Relaxed crystal structures

Ba2Hf7O16 (R-3), relaxed in r2SCAN0:
{"group": "R-3", "cell": {"a": 6.411, "c": 26.952}, "sites": [["Ba", "6c", 0, 0, 0.3339], ["Hf", "3a", 0, 0, 0], ["Hf", "18f", 0.0029, 0.3665, 0.8836], ["O", "6c", 0, 0, 0.2337], ["O", "6c", 0, 0, 0.4328], ["O", "18f", 0.005, 0.2677, 0.955], ["O", "18f", 0.0126, 0.2855, 0.1374]]}

BaCdHf7O16 (R3), relaxed in r2SCAN0:
{"group": "R3", "cell": {"a": 6.337, "c": 26.793}, "sites": [["Ba", "3a", 0, 0, 0], ["Cd", "3a", 0, 0, 0.3329], ["Hf", "3a", 0, 0, 0.6661], ["Hf", "9b", 0.0005, 0.6318, 0.5507], ["Hf", "9b", 0.0369, 0.3378, 0.1153], ["O", "3a", 0, 0, 0.0965], ["O", "3a", 0, 0, 0.2347], ["O", "3a", 0, 0, 0.4337], ["O", "3a", 0, 0, 0.902], ["O", "9b", 0.0147, 0.7278, 0.8034], ["O", "9b", 0.0597, 0.3818, 0.1959], ["O", "9b", 0.0667, 0.6819, 0.2899], ["O", "9b", 0.0725, 0.3747, 0.3757]]}

BaHf7IrO16 (P1), relaxed in r2SCAN0:
{"group": "P1", "cell": {"a": 6.416, "b": 6.452, "c": 9.674, "alpha": 109.18, "beta": 71.09, "gamma": 121.37}, "sites": [["Ir", "1a", 0.4958, 0.3693, 0.0831], ["Ba", "1a", 0.3166, 0.6749, 0.9972], ["Hf", "1a", -0.0109, 0.0009, -0.0048], ["Hf", "1a", 0.1106, 0.5306, 0.6582], ["Hf", "1a", 0.8854, 0.4739, 0.3444], ["Hf", "1a", 0.4948, 0.2541, 0.6597], ["Hf", "1a", 0.5083, 0.7464, 0.3514], ["Hf", "1a", 0.7537, 0.8873, 0.6529], ["Hf", "1a", 0.2445, 0.1087, 0.3629], ["O", "1a", 0.7785, 0.2314, 0.6958], ["O", "1a", 0.2337, 0.7663, 0.2964], ["O", "1a", 0.5724, 0.4281, 0.2853], ["O", "1a", 0.4259, 0.5577, 0.699], ["O", "1a", 0.0585, 0.7166, 0.8595], ["O", "1a", 0.9506, 0.2941, 0.1435], ["O", "1a", 0.3479, 0.2506, 0.8867], ["O", "1a", 0.6844, 0.7508, 0.1238], ["O", "1a", 0.7833, 0.9535, 0.8622], ["O", "1a", 0.2256, 0.0527, 0.1367], ["O", "1a", 0.8498, 0.8522, 0.4088], ["O", "1a", 0.1524, 0.1182, 0.591], ["O", "1a", 0.1598, 0.4153, 0.4167], ["O", "1a", 0.8459, 0.5825, 0.5878], ["O", "1a", 0.5818, 0.1517, 0.4144], ["O", "1a", 0.4193, 0.8554, 0.5866]]}

BaHf7AsO16 (P1), relaxed in r2SCAN0:
{"group": "P1", "cell": {"a": 6.384, "b": 6.428, "c": 9.681, "alpha": 108.5, "beta": 71.1, "gamma": 120.22}, "sites": [["As", "1a", 0.5198, 0.2667, 0.0072], ["Ba", "1a", 0.3147, 0.6587, 0.9979], ["Hf", "1a", -0.0372, -0.016, -0.0005], ["Hf", "1a", 0.1067, 0.5244, 0.6582], ["Hf", "1a", 0.8857, 0.4759, 0.341], ["Hf", "1a", 0.4963, 0.2503, 0.6452], ["Hf", "1a", 0.5099, 0.7445, 0.3492], ["Hf", "1a", 0.7473, 0.882, 0.6474], ["Hf", "1a", 0.2481, 0.1176, 0.3591], ["O", "1a", 0.7704, 0.2298, 0.6966], ["O", "1a", 0.2285, 0.7701, 0.297], ["O", "1a", 0.565, 0.4336, 0.3018], ["O", "1a", 0.4226, 0.5551, 0.703], ["O", "1a", 0.0424, 0.6994, 0.864], ["O", "1a", 0.9664, 0.3078, 0.1357], ["O", "1a", 0.3377, 0.2183, 0.8776], ["O", "1a", 0.6817, 0.8008, 0.1426], ["O", "1a", 0.7823, 0.9427, 0.8558], ["O", "1a", 0.2479, 0.0684, 0.1235], ["O", "1a", 0.8504, 0.862, 0.4089], ["O", "1a", 0.1511, 0.1311, 0.5879], ["O", "1a", 0.1485, 0.4119, 0.414], ["O", "1a", 0.8425, 0.5816, 0.584], ["O", "1a", 0.5832, 0.1491, 0.4142], ["O", "1a", 0.4127, 0.85, 0.5886]]}

BaPdHf7O16 (P1), relaxed in r2SCAN0:
{"group": "P1", "cell": {"a": 6.366, "b": 6.366, "c": 9.692, "alpha": 108.97, "beta": 70.3, "gamma": 120.99}, "sites": [["Pd", "1a", 0.6326, 0.3667, 0.0008], ["Ba", "1a", 0.3285, 0.672, 0.9992], ["Hf", "1a", -0.003, 0.0005, 0.0001], ["Hf", "1a", 0.1085, 0.5089, 0.655], ["Hf", "1a", 0.8863, 0.478, 0.3461], ["Hf", "1a", 0.4887, 0.2501, 0.6502], ["Hf", "1a", 0.5108, 0.7467, 0.3519], ["Hf", "1a", 0.7528, 0.8857, 0.6522], ["Hf", "1a", 0.2514, 0.1145, 0.3464], ["O", "1a", 0.7626, 0.2229, 0.6956], ["O", "1a", 0.2368, 0.7663, 0.2919], ["O", "1a", 0.5691, 0.439, 0.3105], ["O", "1a", 0.426, 0.5677, 0.7107], ["O", "1a", 0.0001, 0.6541, 0.875], ["O", "1a", 0.9456, 0.2987, 0.135], ["O", "1a", 0.3395, 0.2263, 0.8731], ["O", "1a", 0.6826, 0.7458, 0.1278], ["O", "1a", 0.7965, 0.9705, 0.8634], ["O", "1a", 0.2557, 0.0741, 0.1259], ["O", "1a", 0.8544, 0.8629, 0.4115], ["O", "1a", 0.1546, 0.1486, 0.5878], ["O", "1a", 0.1485, 0.4121, 0.4127], ["O", "1a", 0.844, 0.582, 0.5874], ["O", "1a", 0.5906, 0.1411, 0.4113], ["O", "1a", 0.3997, 0.8448, 0.5909]]}

BaHf7AsO16 (P1), relaxed in r2SCAN:
{"group": "P1", "cell": {"a": 6.41, "b": 6.453, "c": 9.713, "alpha": 108.59, "beta": 71.06, "gamma": 120.2}, "sites": [["As", "1a", 0.5198, 0.2692, 0.0087], ["Ba", "1a", 0.315, 0.6594, 0.9979], ["Hf", "1a", -0.0373, -0.0154, -0.0006], ["Hf", "1a", 0.1071, 0.5241, 0.6581], ["Hf", "1a", 0.8862, 0.4773, 0.341], ["Hf", "1a", 0.4979, 0.2517, 0.645], ["Hf", "1a", 0.5094, 0.7432, 0.3492], ["Hf", "1a", 0.7466, 0.8822, 0.6473], ["Hf", "1a", 0.2493, 0.1179, 0.3596], ["O", "1a", 0.7707, 0.2302, 0.6965], ["O", "1a", 0.2294, 0.7703, 0.2972], ["O", "1a", 0.5655, 0.4328, 0.3003], ["O", "1a", 0.4233, 0.5561, 0.703], ["O", "1a", 0.0412, 0.6987, 0.8638], ["O", "1a", 0.9658, 0.3084, 0.1356], ["O", "1a", 0.3371, 0.2182, 0.8768], ["O", "1a", 0.6827, 0.8016, 0.1428], ["O", "1a", 0.7823, 0.9443, 0.8561], ["O", "1a", 0.2458, 0.0671, 0.1245], ["O", "1a", 0.8505, 0.861, 0.4085], ["O", "1a", 0.1515, 0.1315, 0.5882], ["O", "1a", 0.1485, 0.4111, 0.4134], ["O", "1a", 0.8438, 0.583, 0.5845], ["O", "1a", 0.5845, 0.15, 0.414], ["O", "1a", 0.4126, 0.8502, 0.5884]]}

BaHf7RuO16 (P1), relaxed in r2SCAN:
{"group": "P1", "cell": {"a": 6.387, "b": 6.392, "c": 9.669, "alpha": 109.21, "beta": 70.7, "gamma": 120.44}, "sites": [["Ru", "1a", 0.636, 0.3659, 0.0123], ["Ba", "1a", 0.3289, 0.6744, 0.9987], ["Hf", "1a", -0.0016, 0.0039, 0.0005], ["Hf", "1a", 0.1108, 0.5148, 0.6552], ["Hf", "1a", 0.8843, 0.4844, 0.345], ["Hf", "1a", 0.4908, 0.2524, 0.6522], ["Hf", "1a", 0.5106, 0.743, 0.3492], ["Hf", "1a", 0.753, 0.8891, 0.6542], ["Hf", "1a", 0.2533, 0.1146, 0.3473], ["O", "1a", 0.7674, 0.2314, 0.7001], ["O", "1a", 0.2367, 0.766, 0.2951], ["O", "1a", 0.5733, 0.4275, 0.2813], ["O", "1a", 0.4298, 0.5672, 0.7074], ["O", "1a", 0.0184, 0.6743, 0.8702], ["O", "1a", 0.953, 0.3102, 0.1329], ["O", "1a", 0.344, 0.226, 0.8761], ["O", "1a", 0.6873, 0.7611, 0.1288], ["O", "1a", 0.7876, 0.9752, 0.8674], ["O", "1a", 0.2248, 0.0494, 0.1335], ["O", "1a", 0.8484, 0.8473, 0.4101], ["O", "1a", 0.1516, 0.1447, 0.5894], ["O", "1a", 0.1559, 0.4136, 0.4122], ["O", "1a", 0.8495, 0.5865, 0.588], ["O", "1a", 0.589, 0.1517, 0.4109], ["O", "1a", 0.409, 0.8505, 0.5893]]}

BaCaHf7O16 (R3), relaxed in r2SCAN0:
{"group": "R3", "cell": {"a": 6.355, "c": 26.691}, "sites": [["Ba", "3a", 0, 0, 0], ["Ca", "3a", 0, 0, 0.3323], ["Hf", "3a", 0, 0, 0.666], ["Hf", "9b", 0, 0.6314, 0.5507], ["Hf", "9b", 0.0361, 0.3383, 0.1149], ["O", "3a", 0, 0, 0.0975], ["O", "3a", 0, 0, 0.2366], ["O", "3a", 0, 0, 0.4307], ["O", "3a", 0, 0, 0.9013], ["O", "9b", 0.0126, 0.7267, 0.803], ["O", "9b", 0.0593, 0.3796, 0.1958], ["O", "9b", 0.065, 0.6778, 0.2897], ["O", "9b", 0.0702, 0.3806, 0.3756]]}

BaRhHf7O16 (P1), relaxed in r2SCAN0:
{"group": "P1", "cell": {"a": 6.41, "b": 6.434, "c": 9.667, "alpha": 109.14, "beta": 70.85, "gamma": 121.24}, "sites": [["Rh", "1a", 0.504, 0.3663, 0.0774], ["Ba", "1a", 0.3151, 0.6745, 0.9974], ["Hf", "1a", -0.0134, 0, -0.0042], ["Hf", "1a", 0.1094, 0.5286, 0.6579], ["Hf", "1a", 0.8848, 0.4788, 0.3446], ["Hf", "1a", 0.492, 0.2559, 0.6597], ["Hf", "1a", 0.509, 0.7509, 0.3521], ["Hf", "1a", 0.7528, 0.8902, 0.6536], ["Hf", "1a", 0.2463, 0.1131, 0.3599], ["O", "1a", 0.7745, 0.2328, 0.696], ["O", "1a", 0.234, 0.7696, 0.2965], ["O", "1a", 0.5729, 0.4298, 0.2825], ["O", "1a", 0.4263, 0.5625, 0.7009], ["O", "1a", 0.0501, 0.71, 0.8615], ["O", "1a", 0.9565, 0.3003, 0.1428], ["O", "1a", 0.3436, 0.2473, 0.8851], ["O", "1a", 0.6774, 0.7538, 0.1255], ["O", "1a", 0.7826, 0.9585, 0.8633], ["O", "1a", 0.2239, 0.055, 0.1365], ["O", "1a", 0.8482, 0.8527, 0.409], ["O", "1a", 0.1512, 0.1285, 0.5906], ["O", "1a", 0.1614, 0.4194, 0.4153], ["O", "1a", 0.8464, 0.5856, 0.5876], ["O", "1a", 0.5822, 0.1543, 0.4138], ["O", "1a", 0.4154, 0.8574, 0.5878]]}

BaRhHf7O16 (R3), relaxed in r2SCAN0:
{"group": "R3", "cell": {"a": 6.337, "c": 26.716}, "sites": [["Ba", "3a", 0, 0, 0], ["Rh", "3a", 0, 0, 0.3246], ["Hf", "3a", 0, 0, 0.6664], ["Hf", "9b", 0.0012, 0.6311, 0.5503], ["Hf", "9b", 0.0367, 0.3389, 0.1143], ["O", "3a", 0, 0, 0.0972], ["O", "3a", 0, 0, 0.2382], ["O", "3a", 0, 0, 0.4328], ["O", "3a", 0, 0, 0.9016], ["O", "9b", 0.0128, 0.7281, 0.803], ["O", "9b", 0.0575, 0.3766, 0.1958], ["O", "9b", 0.0658, 0.681, 0.2895], ["O", "9b", 0.0702, 0.3786, 0.3752]]}

BaHgHf7O16 (R3), relaxed in r2SCAN0:
{"group": "R3", "cell": {"a": 6.344, "c": 26.893}, "sites": [["Ba", "3a", 0, 0, 0], ["Hg", "3a", 0, 0, 0.3333], ["Hf", "3a", 0, 0, 0.6661], ["Hf", "9b", 0.0011, 0.6328, 0.5505], ["Hf", "9b", 0.037, 0.3373, 0.1157], ["O", "3a", 0, 0, 0.0965], ["O", "3a", 0, 0, 0.2327], ["O", "3a", 0, 0, 0.4347], ["O", "3a", 0, 0, 0.9019], ["O", "9b", 0.0155, 0.728, 0.8036], ["O", "9b", 0.0602, 0.3833, 0.1958], ["O", "9b", 0.0679, 0.6802, 0.2894], ["O", "9b", 0.0738, 0.3786, 0.3764]]}

BaBiHf7O16 (P1), relaxed in r2SCAN0:
{"group": "P1", "cell": {"a": 6.396, "b": 6.407, "c": 9.681, "alpha": 108.53, "beta": 70.89, "gamma": 120.02}, "sites": [["Bi", "1a", 0.6025, 0.3138, 0.009], ["Ba", "1a", 0.3341, 0.669, 0.9979], ["Hf", "1a", -0.0117, -0.003, -0.0001], ["Hf", "1a", 0.108, 0.5192, 0.657], ["Hf", "1a", 0.888, 0.4829, 0.3431], ["Hf", "1a", 0.4888, 0.25, 0.6489], ["Hf", "1a", 0.513, 0.7517, 0.3509], ["Hf", "1a", 0.753, 0.8843, 0.6492], ["Hf", "1a", 0.2511, 0.1181, 0.3527], ["O", "1a", 0.7649, 0.2306, 0.7039], ["O", "1a", 0.2326, 0.7705, 0.2988], ["O", "1a", 0.5725, 0.433, 0.2851], ["O", "1a", 0.4292, 0.5634, 0.7015], ["O", "1a", 0.0318, 0.6799, 0.8708], ["O", "1a", 0.9671, 0.3197, 0.1321], ["O", "1a", 0.3269, 0.2135, 0.8676], ["O", "1a", 0.695, 0.819, 0.1477], ["O", "1a", 0.7958, 0.9415, 0.8542], ["O", "1a", 0.2354, 0.059, 0.1312], ["O", "1a", 0.8488, 0.8502, 0.4107], ["O", "1a", 0.15, 0.1445, 0.5878], ["O", "1a", 0.1535, 0.4137, 0.413], ["O", "1a", 0.8477, 0.5818, 0.5852], ["O", "1a", 0.5835, 0.156, 0.4128], ["O", "1a", 0.4093, 0.8521, 0.5885]]}

BaBiHf7O16 (P1), relaxed in r2SCAN:
{"group": "P1", "cell": {"a": 6.423, "b": 6.431, "c": 9.711, "alpha": 108.56, "beta": 70.82, "gamma": 120.01}, "sites": [["Bi", "1a", 0.6066, 0.3165, 0.0081], ["Ba", "1a", 0.3353, 0.6696, 0.9978], ["Hf", "1a", -0.0107, -0.0025, -0.0001], ["Hf", "1a", 0.1085, 0.5176, 0.6564], ["Hf", "1a", 0.8885, 0.484, 0.3431], ["Hf", "1a", 0.4899, 0.2506, 0.6483], ["Hf", "1a", 0.5126, 0.7504, 0.351], ["Hf", "1a", 0.7528, 0.8839, 0.6489], ["Hf", "1a", 0.2528, 0.1183, 0.3522], ["O", "1a", 0.7647, 0.2299, 0.7036], ["O", "1a", 0.2335, 0.7704, 0.2988], ["O", "1a", 0.5735, 0.4328, 0.284], ["O", "1a", 0.4298, 0.564, 0.7015], ["O", "1a", 0.0297, 0.6774, 0.8709], ["O", "1a", 0.9672, 0.3198, 0.1319], ["O", "1a", 0.3262, 0.2125, 0.8665], ["O", "1a", 0.6961, 0.8195, 0.1478], ["O", "1a", 0.7972, 0.9422, 0.8538], ["O", "1a", 0.2341, 0.0574, 0.1315], ["O", "1a", 0.849, 0.8494, 0.4104], ["O", "1a", 0.1505, 0.1451, 0.5878], ["O", "1a", 0.1538, 0.4127, 0.4124], ["O", "1a", 0.8488, 0.5823, 0.5854], ["O", "1a", 0.5848, 0.1564, 0.4122], ["O", "1a", 0.4083, 0.8517, 0.5884]]}
